Relaxed structures: Fm-3m Ir(100) on Pna21 CdP2(100)

4 cells of Ir(100) on 1 of CdP2(100), with [01-1] along [001]; the film is strained by −0.3% and −4.6% in the plane and +1.8% along its normal. The learned potential PET-MAD placed the film on the substrate, for up to three pairs of terminations. DFT then relaxed up to 6 Å on each side of the interface, with the rest of the substrate held and the rest of the film rigid, and the same atoms of each slab alone.

The strained slab of Fm-3m Ir(100) alone (Ir28), relaxed in r2SCAN+rVV10:
28
Lattice="5.1701 0 0 0 5.4024 0 0 0 25.6" pbc="T T F"
Ir 0.745 1.459 7.002
Ir 3.329 1.459 7.002
Ir 0.745 4.16 7.002
Ir 3.33 4.16 7.002
Ir 2.037 0.108 8.873
Ir 4.622 0.108 8.873
Ir 2.037 2.81 8.873
Ir 4.622 2.809 8.873
Ir 0.744 1.459 10.842
Ir 3.329 1.46 10.842
Ir 0.744 4.16 10.842
Ir 3.329 4.161 10.842
Ir 2.036 0.11 12.8
Ir 4.621 0.11 12.8
Ir 2.036 2.811 12.8
Ir 4.621 2.811 12.8
Ir 0.744 1.459 14.761
Ir 3.329 1.459 14.761
Ir 0.744 4.16 14.761
Ir 3.329 4.16 14.761
Ir 2.039 0.106 16.712
Ir 4.624 0.106 16.712
Ir 2.039 2.807 16.712
Ir 4.624 2.807 16.712
Ir 0.749 1.455 18.592
Ir 3.334 1.455 18.592
Ir 0.749 4.156 18.592
Ir 3.334 4.156 18.592
